Relaxed structures from a DFT study of Re on Cu's site at the intrinsic stacking fault on (111) in Cu (Fm-3m)

They can include metastable forms and reference structures, such as a clean host or a free molecule. Learned potentials proposed many of the starting structures, and made any amorphous part.

A guest at one site (Cu131Re), relaxed in r2SCAN:
132
Lattice="7.5852 -4.3793 0 0 8.7586 0 0 0 22.7193" pbc="T T T"
Cu 5.057 -2.92 2.055
Cu 7.584 -2.919 2.055
Cu 3.79 -0.728 2.052
Cu 6.322 -0.73 2.055
Cu 2.53 1.46 2.055
Cu 5.057 1.459 2.055
Cu 1.264 3.647 2.052
Cu 3.792 3.65 2.055
Cu 6.323 3.651 2.052
Cu -0.001 5.839 2.055
Cu 2.529 5.839 2.055
Cu 1.264 8.027 2.055
Cu 6.32 -3.649 4.116
Cu 5.053 -1.457 4.111
Cu 7.584 -1.459 4.116
Cu 1.264 0.73 4.107
Cu 3.794 0.73 4.116
Cu 6.321 0.73 4.121
Cu 2.529 2.92 4.116
Cu 5.061 2.922 4.111
Cu 1.264 5.104 4.111
Cu 3.793 5.109 4.121
Cu 0 7.298 4.116
Cu 2.529 7.298 4.116
Cu 3.788 -2.187 6.183
Cu 6.312 -2.185 6.171
Cu -0.001 0 6.167
Cu 2.529 0 6.167
Cu 5.052 0.003 6.183
Cu 1.264 2.19 6.167
Cu 3.801 2.195 6.171
Cu 6.326 2.192 6.183
Cu 0 4.374 6.183
Cu 2.528 4.374 6.183
Cu 5.061 4.382 6.183
Cu 1.264 6.559 6.171
Cu 5.048 -2.912 8.244
Cu 7.572 -2.912 8.216
Cu 3.786 -0.726 8.25
Cu 6.31 -0.726 8.244
Cu 2.541 1.467 8.216
Cu 5.066 1.468 8.244
Cu 1.264 3.641 8.25
Cu 3.804 3.653 8.244
Cu 6.328 3.653 8.25
Cu 0.002 5.827 8.244
Cu 2.526 5.827 8.244
Cu 1.264 8.014 8.216
Cu 6.295 -3.635 10.318
Cu 5.043 -1.452 10.319
Cu 7.559 -1.444 10.318
Re 1.264 0.73 10.315
Cu 3.819 0.745 10.318
Cu 6.321 0.73 10.319
Cu 2.554 2.935 10.318
Cu 5.071 2.928 10.319
Cu 1.264 5.093 10.319
Cu 3.793 5.109 10.319
Cu 0 7.269 10.318
Cu 2.529 7.269 10.318
Cu 5.05 -2.914 12.399
Cu 7.575 -2.914 12.421
Cu 3.788 -0.727 12.396
Cu 6.312 -0.726 12.399
Cu 2.539 1.466 12.421
Cu 5.064 1.465 12.399
Cu 1.264 3.645 12.396
Cu 3.801 3.653 12.399
Cu 6.325 3.652 12.396
Cu 0.001 5.83 12.399
Cu 2.527 5.83 12.399
Cu 1.264 8.017 12.421
Cu 5.055 -1.459 14.461
Cu 7.582 -1.455 14.476
Cu 1.264 0.73 14.476
Cu 3.798 0.731 14.476
Cu 6.321 0.73 14.463
Cu 2.532 2.924 14.476
Cu 5.059 2.921 14.461
Cu 7.583 2.914 14.476
Cu 1.264 5.107 14.461
Cu 3.793 5.109 14.463
Cu 6.315 5.11 14.476
Cu 2.531 7.294 14.476
Cu 3.798 -2.192 16.53
Cu 6.322 -2.19 16.532
Cu 2.529 0 16.532
Cu 5.061 -0.004 16.53
Cu 1.264 2.191 16.532
Cu 3.792 2.189 16.532
Cu 6.315 2.187 16.53
Cu 0.001 4.385 16.53
Cu 2.527 4.385 16.53
Cu 5.052 4.376 16.53
Cu 7.584 4.379 16.532
Cu 1.264 6.57 16.532
Cu 1.264 -0.731 18.592
Cu 3.793 -0.73 18.588
Cu 6.324 -0.729 18.592
Cu -0.001 1.46 18.592
Cu 2.529 1.46 18.592
Cu 5.056 1.457 18.592
Cu 7.583 1.462 18.592
Cu 1.264 3.65 18.588
Cu 3.789 3.65 18.592
Cu 6.321 3.649 18.588
Cu 2.53 5.842 18.592
Cu 5.058 5.836 18.592
Cu 5.057 -1.46 20.648
Cu 1.264 0.73 20.649
Cu 5.056 2.919 20.648
Cu 1.264 5.11 20.648
Cu 2.529 -1.458 20.654
Cu 3.791 0.728 20.654
Cu 6.321 0.73 20.653
Cu 0.002 2.919 20.654
Cu 2.526 2.919 20.654
Cu 7.584 2.921 20.654
Cu 3.793 5.109 20.653
Cu 6.322 5.107 20.654
Cu 3.794 -2.19 22.713
Cu 6.321 -2.189 22.711
Cu 0.002 0.001 22.713
Cu 2.527 0.001 22.713
Cu 5.058 -0.001 22.713
Cu 1.264 2.188 22.713
Cu 3.793 2.19 22.711
Cu 6.319 2.189 22.713
Cu 0.001 4.381 22.713
Cu 2.528 4.381 22.713
Cu 5.056 4.378 22.713
Cu 1.264 6.569 22.711

A guest at one site (Cu131Re), relaxed in r2SCAN:
132
Lattice="7.5852 -4.3793 0 0 8.7586 0 0 0 22.7193" pbc="T T T"
Cu 6.317 -0.728 2.047
Cu 2.528 1.46 2.046
Cu 6.325 3.652 2.047
Cu 2.528 5.835 2.047
Cu 5.057 -2.92 2.055
Cu 1.264 -0.731 2.053
Cu 3.793 -0.731 2.053
Cu -0.001 1.46 2.053
Cu 5.058 1.46 2.053
Cu 1.264 3.65 2.053
Cu 3.793 3.65 2.053
Cu 0 5.839 2.055
Cu 6.324 -3.647 4.117
Cu 5.053 -1.458 4.117
Cu 7.577 -1.455 4.108
Cu 1.264 0.73 4.108
Cu 3.793 0.73 4.108
Cu 6.318 0.732 4.117
Cu 2.528 2.92 4.108
Cu 5.065 2.924 4.108
Cu 1.264 5.105 4.117
Cu 3.793 5.105 4.117
Cu 0.004 7.3 4.117
Cu 2.528 7.29 4.108
Cu 6.313 -2.185 6.181
Cu 0.001 0.001 6.182
Cu 2.528 -0.017 6.161
Cu 5.055 0.001 6.182
Cu 7.578 0.005 6.181
Cu 1.25 2.198 6.161
Cu 3.807 2.198 6.161
Cu 6.329 2.194 6.181
Cu 2.528 4.378 6.182
Cu 5.064 4.384 6.181
Cu 1.264 6.56 6.181
Cu 3.793 6.56 6.181
Cu 5.057 -2.92 8.25
Cu 0 5.839 8.25
Cu 7.558 -2.918 8.251
Cu 3.805 -0.754 8.251
Cu 6.319 -0.729 8.251
Re 2.528 1.46 8.251
Cu 5.084 1.461 8.251
Cu 1.25 3.672 8.251
Cu 3.807 3.672 8.251
Cu 6.323 3.65 8.251
Cu 2.528 5.837 8.251
Cu 1.252 8.005 8.251
Cu 2.528 -1.46 10.326
Cu 5.063 -1.463 10.325
Cu 1.252 0.723 10.343
Cu 3.805 0.723 10.343
Cu 6.327 0.726 10.325
Cu 0 2.92 10.326
Cu 2.528 2.934 10.343
Cu 5.057 2.92 10.326
Cu 7.579 2.916 10.325
Cu 1.264 5.117 10.325
Cu 3.793 5.117 10.325
Cu 6.315 5.106 10.325
Cu 5.057 -2.92 12.397
Cu 7.58 -2.92 12.408
Cu 3.795 -0.735 12.408
Cu 6.32 -0.73 12.393
Cu 2.528 1.46 12.403
Cu 5.062 1.46 12.408
Cu 6.322 3.65 12.393
Cu 1.261 3.654 12.408
Cu 3.795 3.654 12.408
Cu 0 5.839 12.397
Cu 2.528 5.838 12.393
Cu 1.261 8.024 12.408
Cu 5.061 -1.462 14.468
Cu 7.583 -1.459 14.465
Cu 1.265 0.73 14.466
Cu 3.792 0.73 14.466
Cu 6.325 0.727 14.468
Cu 2.528 2.919 14.466
Cu 5.059 2.921 14.465
Cu 7.581 2.917 14.468
Cu 1.264 5.114 14.468
Cu 3.793 5.114 14.468
Cu 6.317 5.107 14.468
Cu 2.528 7.296 14.465
Cu 3.794 -2.187 16.53
Cu 6.323 -2.192 16.53
Cu 0 0 16.523
Cu 2.528 -0.001 16.525
Cu 5.057 0 16.523
Cu 1.263 2.19 16.525
Cu 3.793 2.19 16.525
Cu 6.319 2.187 16.53
Cu 0.003 4.379 16.53
Cu 2.528 4.379 16.523
Cu 5.054 4.379 16.53
Cu 1.263 6.571 16.53
Cu 5.057 -2.92 18.589
Cu 1.264 -0.728 18.59
Cu 3.793 -0.728 18.59
Cu 6.32 -0.73 18.584
Cu 0.001 1.459 18.59
Cu 2.528 1.46 18.583
Cu 5.055 1.459 18.59
Cu 1.266 3.649 18.59
Cu 3.791 3.649 18.59
Cu 6.322 3.65 18.584
Cu 0 5.839 18.589
Cu 2.528 5.838 18.584
Cu 2.528 -1.461 20.647
Cu 5.058 -1.459 20.649
Cu 1.267 0.731 20.649
Cu 3.79 0.731 20.649
Cu 6.321 0.728 20.649
Cu -0.001 2.92 20.647
Cu 2.528 2.916 20.649
Cu 5.057 2.92 20.647
Cu 7.584 2.92 20.649
Cu 1.265 5.11 20.649
Cu 3.792 5.11 20.649
Cu 6.32 5.108 20.649
Cu 3.793 -2.189 22.71
Cu 6.321 -2.191 22.71
Cu 0.002 0.001 22.707
Cu 2.528 -0.001 22.711
Cu 5.055 0.001 22.707
Cu 1.263 2.19 22.711
Cu 3.794 2.19 22.711
Cu 6.321 2.189 22.71
Cu 0.001 4.379 22.71
Cu 2.528 4.377 22.707
Cu 5.056 4.379 22.71
Cu 1.264 6.57 22.71

A guest at one site (Cu131Re), relaxed in r2SCAN:
132
Lattice="7.5852 -4.3793 0 0 8.7586 0 0 0 22.7193" pbc="T T T"
Cu 5.049 -2.915 2.044
Cu 1.264 -0.73 2.044
Cu 0 1.46 2.044
Cu 2.536 1.464 2.044
Cu 6.321 3.649 2.044
Cu 0 5.83 2.044
Cu 3.79 -0.727 2.053
Cu 6.32 -0.734 2.053
Cu 5.06 1.461 2.053
Cu 1.265 3.646 2.053
Cu 3.796 3.652 2.053
Cu 2.525 5.84 2.053
Cu 6.306 -3.641 4.096
Cu 2.527 -1.459 4.118
Cu 5.049 -1.455 4.117
Cu 1.279 0.738 4.096
Cu 3.8 0.735 4.117
Cu 6.321 0.721 4.117
Cu 0 2.917 4.118
Cu 2.536 2.924 4.117
Cu 5.059 2.921 4.118
Cu 1.264 5.1 4.117
Cu 3.785 5.114 4.117
Cu 0 7.282 4.096
Cu 3.792 -2.189 6.188
Cu 6.307 -2.166 6.188
Re 0 0 6.186
Cu 2.556 0.001 6.188
Cu 5.057 0 6.188
Cu 1.279 2.213 6.188
Cu 3.793 2.19 6.188
Cu 6.308 2.165 6.188
Cu 0 4.378 6.188
Cu 2.528 4.379 6.188
Cu 5.029 4.38 6.188
Cu 1.277 6.545 6.188
Cu 5.058 -2.92 8.257
Cu 1.278 -0.738 8.277
Cu 3.8 -0.734 8.258
Cu 6.321 -0.721 8.258
Cu 0 1.476 8.277
Cu 2.528 1.459 8.257
Cu 5.049 1.455 8.258
Cu 3.785 3.645 8.258
Cu 6.307 3.641 8.277
Cu 1.264 3.658 8.258
Cu 0 5.84 8.257
Cu 2.536 5.835 8.258
Cu 6.321 -3.649 10.332
Cu 2.535 -1.464 10.333
Cu 5.06 -1.461 10.325
Cu 1.264 0.73 10.332
Cu 3.79 0.728 10.325
Cu 6.32 0.733 10.325
Cu 0 2.928 10.333
Cu 2.525 2.919 10.325
Cu 5.05 2.915 10.333
Cu 1.265 5.113 10.325
Cu 3.795 5.107 10.325
Cu 0 7.298 10.332
Cu 5.055 -2.918 12.399
Cu 1.264 -0.73 12.398
Cu 3.796 -0.731 12.399
Cu 6.32 -0.727 12.399
Cu 0 1.46 12.398
Cu 2.531 1.461 12.399
Cu 5.055 1.457 12.399
Cu 3.789 3.649 12.399
Cu 6.321 3.649 12.398
Cu 1.265 3.653 12.399
Cu 0 5.837 12.399
Cu 2.531 5.836 12.399
Cu 6.32 -3.649 14.462
Cu 2.528 -1.46 14.46
Cu 5.059 -1.459 14.466
Cu 1.265 0.731 14.462
Cu 3.792 0.728 14.466
Cu 6.319 0.732 14.466
Cu 0 2.919 14.46
Cu 2.526 2.92 14.466
Cu 5.057 2.92 14.46
Cu 1.266 5.111 14.466
Cu 3.794 5.107 14.466
Cu 0 7.297 14.462
Cu 3.792 -2.189 16.521
Cu 6.323 -2.19 16.526
Cu 0 0 16.519
Cu 2.527 -0.001 16.526
Cu 5.057 0 16.526
Cu 1.263 2.189 16.526
Cu 3.793 2.19 16.521
Cu 6.321 2.191 16.526
Cu 0 4.379 16.521
Cu 2.528 4.379 16.526
Cu 5.058 4.378 16.526
Cu 1.265 6.571 16.526
Cu 5.056 -2.919 18.583
Cu 1.262 -0.729 18.585
Cu 3.793 -0.731 18.585
Cu 6.322 -0.729 18.585
Cu 0 1.457 18.585
Cu 2.529 1.46 18.583
Cu 5.056 1.46 18.585
Cu 3.792 3.648 18.585
Cu 1.263 3.65 18.585
Cu 6.323 3.651 18.585
Cu 0 5.839 18.583
Cu 2.53 5.839 18.585
Cu 6.32 -3.649 20.647
Cu 2.526 -1.459 20.643
Cu 5.058 -1.46 20.646
Cu 1.265 0.73 20.647
Cu 3.792 0.729 20.646
Cu 6.32 0.731 20.646
Cu 0 2.917 20.643
Cu 2.527 2.92 20.646
Cu 5.059 2.921 20.643
Cu 1.265 5.11 20.646
Cu 3.793 5.108 20.646
Cu 0 7.298 20.647
Cu 3.789 -2.188 22.702
Cu 6.32 -2.189 22.708
Cu 0 0 22.702
Cu 2.529 0 22.708
Cu 5.057 0 22.71
Cu 1.265 2.19 22.708
Cu 3.796 2.192 22.702
Cu 6.321 2.189 22.708
Cu 0 4.375 22.702
Cu 2.528 4.379 22.71
Cu 5.056 4.38 22.708
Cu 1.264 6.568 22.708

A guest at one site (Cu131Re), relaxed in r2SCAN:
132
Lattice="7.5852 -4.3793 0 0 8.7586 0 0 0 22.7193" pbc="T T T"
Cu 5.057 -2.92 2.059
Cu 7.558 -2.919 2.059
Cu 3.806 -0.754 2.059
Cu 6.321 -0.73 2.059
Re 2.528 1.46 2.059
Cu 5.084 1.46 2.059
Cu 6.321 3.649 2.059
Cu 1.25 3.673 2.059
Cu 3.806 3.673 2.059
Cu 0 5.839 2.059
Cu 2.528 5.839 2.059
Cu 1.251 8.005 2.059
Cu 2.528 -1.458 4.128
Cu 5.065 -1.464 4.13
Cu 1.25 0.722 4.15
Cu 3.807 0.722 4.15
Cu 6.329 0.725 4.13
Cu 0.002 2.919 4.128
Cu 2.528 2.936 4.15
Cu 5.055 2.919 4.128
Cu 7.577 2.915 4.13
Cu 1.264 5.118 4.13
Cu 3.792 5.118 4.13
Cu 6.313 5.104 4.13
Cu 3.793 -2.186 6.193
Cu 6.324 -2.192 6.193
Cu 2.528 0 6.202
Cu 5.065 -0.005 6.202
Cu 1.264 2.19 6.202
Cu 3.793 2.19 6.202
Cu 6.318 2.187 6.193
Cu 0.004 4.378 6.193
Cu 2.528 4.388 6.202
Cu 5.053 4.378 6.193
Cu 7.577 4.375 6.202
Cu 1.263 6.573 6.193
Cu 5.057 -2.92 8.254
Cu 1.264 -0.73 8.256
Cu 3.793 -0.73 8.256
Cu 6.325 -0.732 8.262
Cu 0 1.459 8.256
Cu 2.528 1.46 8.263
Cu 5.057 1.459 8.256
Cu 1.264 3.65 8.256
Cu 3.792 3.65 8.256
Cu 6.317 3.647 8.262
Cu 0 5.839 8.254
Cu 2.528 5.843 8.262
Cu 6.321 -3.648 10.322
Cu 2.528 -1.457 10.325
Cu 5.056 -1.46 10.322
Cu 1.263 0.729 10.322
Cu 3.794 0.729 10.322
Cu 6.321 0.731 10.322
Cu 0.002 2.918 10.325
Cu 2.528 2.921 10.322
Cu 5.055 2.918 10.325
Cu 1.263 5.108 10.322
Cu 3.793 5.108 10.322
Cu 0.001 7.299 10.322
Cu 5.057 -2.92 12.393
Cu 1.264 -0.729 12.395
Cu 3.793 -0.729 12.395
Cu 6.321 -0.73 12.39
Cu 0.001 1.459 12.395
Cu 2.528 1.46 12.389
Cu 5.056 1.459 12.395
Cu 1.265 3.649 12.395
Cu 3.791 3.649 12.395
Cu 6.321 3.65 12.39
Cu 0 5.839 12.393
Cu 2.528 5.839 12.39
Cu 2.528 -1.46 14.457
Cu 5.058 -1.46 14.458
Cu 1.266 0.731 14.458
Cu 3.79 0.731 14.458
Cu 6.322 0.729 14.458
Cu 0 2.92 14.457
Cu 2.528 2.917 14.458
Cu 5.057 2.92 14.457
Cu 7.584 2.919 14.458
Cu 1.265 5.111 14.458
Cu 3.792 5.111 14.458
Cu 6.32 5.108 14.458
Cu 3.793 -2.189 16.519
Cu 6.321 -2.191 16.519
Cu 0.002 0.001 16.515
Cu 2.528 -0.001 16.519
Cu 5.055 0.001 16.515
Cu 1.263 2.19 16.519
Cu 3.794 2.19 16.519
Cu 6.321 2.189 16.519
Cu 0.001 4.379 16.519
Cu 2.528 4.377 16.515
Cu 5.056 4.379 16.519
Cu 1.263 6.57 16.519
Cu 5.057 -2.92 18.583
Cu 1.264 -0.73 18.581
Cu 3.793 -0.73 18.581
Cu 6.317 -0.728 18.574
Cu -0.001 1.46 18.581
Cu 2.528 1.46 18.574
Cu 5.057 1.46 18.581
Cu 1.264 3.65 18.581
Cu 3.793 3.65 18.581
Cu 6.324 3.651 18.574
Cu 0 5.839 18.583
Cu 2.528 5.835 18.574
Cu 6.324 -3.647 20.645
Cu 5.053 -1.458 20.645
Cu 7.577 -1.455 20.635
Cu 1.264 0.73 20.636
Cu 3.793 0.73 20.636
Cu 6.318 0.733 20.645
Cu 2.528 2.92 20.636
Cu 5.065 2.924 20.635
Cu 1.263 5.105 20.645
Cu 3.793 5.105 20.645
Cu 0.004 7.3 20.645
Cu 2.528 7.29 20.635
Cu 6.313 -2.185 22.708
Cu 0.002 0.001 22.709
Cu 2.528 -0.017 22.688
Cu 5.055 0.001 22.709
Cu 7.577 0.004 22.708
Cu 1.25 2.198 22.688
Cu 3.807 2.198 22.688
Cu 6.329 2.195 22.708
Cu 2.528 4.377 22.709
Cu 5.065 4.384 22.708
Cu 1.264 6.56 22.708
Cu 3.792 6.56 22.708

A guest at one site (Cu131Re), relaxed in r2SCAN:
132
Lattice="7.5852 -4.3793 0 0 8.7586 0 0 0 22.7193" pbc="T T T"
Cu 5.058 -2.92 2.064
Cu 1.279 -0.738 2.085
Cu 3.8 -0.735 2.066
Cu 6.321 -0.721 2.066
Cu 0 1.476 2.085
Cu 2.527 1.459 2.064
Cu 5.049 1.455 2.066
Cu 3.785 3.645 2.066
Cu 6.307 3.641 2.085
Cu 1.264 3.659 2.066
Cu 0 5.841 2.064
Cu 2.536 5.835 2.066
Cu 6.321 -3.649 4.137
Cu 2.536 -1.464 4.138
Cu 5.06 -1.461 4.129
Cu 1.264 0.73 4.137
Cu 3.79 0.727 4.129
Cu 6.32 0.734 4.129
Cu 0 2.929 4.138
Cu 2.525 2.918 4.129
Cu 5.049 2.915 4.138
Cu 1.265 5.113 4.129
Cu 3.796 5.107 4.129
Cu 0 7.299 4.137
Cu 3.796 -2.192 6.199
Cu 6.321 -2.189 6.192
Cu 0 0 6.199
Cu 2.529 0 6.192
Cu 5.057 0 6.191
Cu 1.264 2.19 6.192
Cu 3.789 2.188 6.199
Cu 6.321 2.189 6.192
Cu 0 4.383 6.199
Cu 2.528 4.379 6.191
Cu 5.056 4.379 6.192
Cu 1.265 6.569 6.192
Cu 5.059 -2.921 8.257
Cu 1.265 -0.73 8.253
Cu 3.792 -0.729 8.254
Cu 6.32 -0.731 8.254
Cu 0 1.461 8.253
Cu 2.526 1.458 8.257
Cu 5.058 1.46 8.254
Cu 1.265 3.648 8.254
Cu 6.32 3.649 8.253
Cu 3.793 3.651 8.254
Cu 0 5.842 8.257
Cu 2.527 5.839 8.254
Cu 6.323 -3.65 10.319
Cu 2.529 -1.46 10.321
Cu 5.056 -1.46 10.319
Cu 1.262 0.729 10.319
Cu 3.793 0.731 10.319
Cu 6.321 0.729 10.319
Cu 0 2.92 10.321
Cu 2.53 2.92 10.319
Cu 5.057 2.919 10.321
Cu 1.264 5.108 10.319
Cu 3.792 5.11 10.319
Cu 0 7.301 10.319
Cu 5.057 -2.919 12.389
Cu 1.262 -0.729 12.39
Cu 3.793 -0.731 12.391
Cu 6.321 -0.729 12.391
Cu 0 1.458 12.39
Cu 2.529 1.46 12.389
Cu 5.056 1.46 12.391
Cu 3.792 3.648 12.391
Cu 1.264 3.65 12.391
Cu 6.323 3.65 12.39
Cu 0 5.839 12.389
Cu 2.53 5.839 12.391
Cu 6.32 -3.649 14.456
Cu 2.526 -1.458 14.452
Cu 5.058 -1.46 14.456
Cu 1.265 0.73 14.456
Cu 3.792 0.729 14.456
Cu 6.32 0.731 14.456
Cu 0 2.917 14.452
Cu 2.527 2.92 14.456
Cu 5.059 2.921 14.452
Cu 1.265 5.11 14.456
Cu 3.793 5.108 14.456
Cu 0 7.298 14.456
Cu 3.789 -2.188 16.51
Cu 6.321 -2.189 16.517
Cu 0 0 16.51
Cu 2.529 0 16.517
Cu 5.057 0 16.519
Cu 1.265 2.19 16.517
Cu 3.796 2.192 16.51
Cu 6.321 2.189 16.517
Cu 0 4.375 16.51
Cu 2.528 4.379 16.519
Cu 5.056 4.379 16.517
Cu 1.264 6.568 16.517
Cu 5.049 -2.915 18.571
Cu 1.264 -0.73 18.572
Cu 3.79 -0.727 18.581
Cu 6.32 -0.734 18.581
Cu 0 1.46 18.572
Cu 2.536 1.464 18.571
Cu 5.06 1.461 18.581
Cu 1.265 3.646 18.581
Cu 6.321 3.649 18.572
Cu 3.796 3.652 18.581
Cu 0 5.83 18.571
Cu 2.525 5.84 18.581
Cu 6.307 -3.641 20.624
Cu 2.527 -1.459 20.645
Cu 5.049 -1.455 20.643
Cu 1.279 0.738 20.624
Cu 3.8 0.735 20.643
Cu 6.321 0.721 20.643
Cu 0 2.918 20.645
Cu 2.536 2.924 20.643
Cu 5.058 2.92 20.645
Cu 1.264 5.1 20.643
Cu 3.785 5.114 20.643
Cu 0 7.282 20.624
Cu 3.793 -2.19 22.714
Cu 6.307 -2.166 22.714
Re 0 0 22.714
Cu 2.556 0 22.714
Cu 5.057 0 22.714
Cu 1.278 2.213 22.714
Cu 3.793 2.19 22.714
Cu 6.307 2.166 22.714
Cu 0 4.379 22.714
Cu 2.528 4.379 22.714
Cu 5.029 4.379 22.714
Cu 1.278 6.545 22.714
